Relaxed structures: Zr6C

In Zr6C, every Zr atom was replaced by Mn, Nb or Ta. Each began in the structure of Zr6C, and the atoms and the lattice relaxed within its symmetry.

Zr6C (P-31m), relaxed in PBEsol (our DFT code):
{"group": "P-31m", "cell": {"a": 5.641, "c": 5.192}, "sites": [["C", "1a", 0, 0, 0], ["Zr", "6k", 0, 0.3263, 0.2514]]}

Zr6C (P-31m), relaxed in LDA (VASP):
{"group": "P-31m", "cell": {"a": 5.602, "c": 5.14}, "sites": [["C", "1a", 0, 0, 0], ["Zr", "6k", 0, 0.3271, 0.2521]]}

Zr6C (P-31m), relaxed in MS-PBEl (VASP):
{"group": "P-31m", "cell": {"a": 5.707, "c": 5.263}, "sites": [["C", "1a", 0, 0, 0], ["Zr", "6k", 0, 0.3252, 0.2513]]}

Zr6C (P-31m), relaxed in HSEsol (our DFT code):
{"group": "P-31m", "cell": {"a": 5.67, "c": 5.208}, "sites": [["C", "1a", 0, 0, 0], ["Zr", "6k", 0, 0.3248, 0.2502]]}

Mn6C (P-31m), relaxed in LDA (VASP):
{"group": "P-31m", "cell": {"a": 4.383, "c": 4.018}, "sites": [["C", "1a", 0, 0, 0], ["Mn", "6k", 0, 0.3513, 0.2596]]}

Mn6C (P-31m), relaxed in r2SCAN (VASP):
{"group": "P-31m", "cell": {"a": 4.429, "c": 4.066}, "sites": [["C", "1a", 0, 0, 0], ["Mn", "6k", 0, 0.3497, 0.2595]]}

Mn6C (P-31m), relaxed in MS-PBEl (VASP):
{"group": "P-31m", "cell": {"a": 4.425, "c": 4.043}, "sites": [["C", "1a", 0, 0, 0], ["Mn", "6k", 0, 0.3501, 0.2591]]}

Mn6C (P-31m), relaxed in HSE06 (our DFT code):
{"group": "P-31m", "cell": {"a": 4.39, "c": 4.003}, "sites": [["C", "1a", 0, 0, 0], ["Mn", "6k", 0, 0.3525, 0.2583]]}

Mn6C (P-31m), relaxed in HSEsol (our DFT code):
{"group": "P-31m", "cell": {"a": 4.359, "c": 3.974}, "sites": [["C", "1a", 0, 0, 0], ["Mn", "6k", 0, 0.3529, 0.2577]]}

Nb6C (P-31m), unstable to distortion according to a learned potential, relaxed in LDA (VASP):
{"group": "P-31m", "cell": {"a": 5.109, "c": 5.051}, "sites": [["C", "1a", 0, 0, 0], ["Nb", "6k", 0, 0.3373, 0.2542]]}

Nb6C (P-31m), unstable to distortion according to a learned potential, relaxed in r2SCAN (VASP):
{"group": "P-31m", "cell": {"a": 5.159, "c": 5.117}, "sites": [["C", "1a", 0, 0, 0], ["Nb", "6k", 0, 0.3355, 0.2539]]}

Nb6C (P-31m), unstable to distortion according to a learned potential, relaxed in MS-PBEl (VASP):
{"group": "P-31m", "cell": {"a": 5.146, "c": 5.107}, "sites": [["C", "1a", 0, 0, 0], ["Nb", "6k", 0, 0.3358, 0.2537]]}

Nb6C (P-31m), unstable to distortion according to a learned potential, relaxed in HSE06 (our DFT code):
{"group": "P-31m", "cell": {"a": 5.141, "c": 5.101}, "sites": [["C", "1a", 0, 0, 0], ["Nb", "6k", 0, 0.3338, 0.2541]]}

Nb6C (P-31m), unstable to distortion according to a learned potential, relaxed in HSEsol (our DFT code):
{"group": "P-31m", "cell": {"a": 5.107, "c": 5.071}, "sites": [["C", "1a", 0, 0, 0], ["Nb", "6k", 0, 0.3345, 0.2541]]}

Ta6C (P-31m), unstable to distortion according to a learned potential, relaxed in LDA (VASP):
{"group": "P-31m", "cell": {"a": 5.087, "c": 5.023}, "sites": [["C", "1a", 0, 0, 0], ["Ta", "6k", 0, 0.3364, 0.2552]]}

Ta6C (P-31m), unstable to distortion according to a learned potential, relaxed in r2SCAN (VASP):
{"group": "P-31m", "cell": {"a": 5.155, "c": 5.082}, "sites": [["C", "1a", 0, 0, 0], ["Ta", "6k", 0, 0.3353, 0.2557]]}

Ta6C (P-31m), unstable to distortion according to a learned potential, relaxed in MS-PBEl (VASP):
{"group": "P-31m", "cell": {"a": 5.127, "c": 5.065}, "sites": [["C", "1a", 0, 0, 0], ["Ta", "6k", 0, 0.3359, 0.2554]]}

Ta6C (P-31m), unstable to distortion according to a learned potential, relaxed in HSE06 (our DFT code):
{"group": "P-31m", "cell": {"a": 5.155, "c": 5.07}, "sites": [["C", "1a", 0, 0, 0], ["Ta", "6k", 0, 0.3332, 0.2557]]}

Ta6C (P-31m), unstable to distortion according to a learned potential, relaxed in HSEsol (our DFT code):
{"group": "P-31m", "cell": {"a": 5.119, "c": 5.042}, "sites": [["C", "1a", 0, 0, 0], ["Ta", "6k", 0, 0.3338, 0.2556]]}

Nb6C (P-31m), held on the lattice of Zr6C, relaxed in PBEsol (our DFT code):
{"group": "P-31m", "cell": {"a": 5.64, "c": 5.192}, "sites": [["C", "1a", 0, 0, 0], ["Nb", "6k", 0, 0.3097, 0.2569]]}

Nb6C (P-31m), held on the lattice of Zr6C, relaxed in LDA (VASP):
{"group": "P-31m", "cell": {"a": 5.602, "c": 5.14}, "sites": [["C", "1a", 0, 0, 0], ["Nb", "6k", 0, 0.3128, 0.2577]]}

Nb6C (P-31m), held on the lattice of Zr6C, relaxed in r2SCAN (VASP):
{"group": "P-31m", "cell": {"a": 5.717, "c": 5.262}, "sites": [["C", "1a", 0, 0, 0], ["Nb", "6k", 0, 0.3056, 0.2589]]}

Nb6C (P-31m), held on the lattice of Zr6C, relaxed in MS-PBEl (VASP):
{"group": "P-31m", "cell": {"a": 5.707, "c": 5.263}, "sites": [["C", "1a", 0, 0, 0], ["Nb", "6k", 0, 0.3048, 0.2582]]}

Nb6C (P-31m), held on the lattice of Zr6C, relaxed in HSE06 (our DFT code):
{"group": "P-31m", "cell": {"a": 5.713, "c": 5.251}, "sites": [["C", "1a", 0, 0, 0], ["Nb", "6k", 0, 0.3019, 0.2594]]}

Nb6C (P-31m), held on the lattice of Zr6C, relaxed in HSEsol (our DFT code):
{"group": "P-31m", "cell": {"a": 5.67, "c": 5.207}, "sites": [["C", "1a", 0, 0, 0], ["Nb", "6k", 0, 0.304, 0.2588]]}
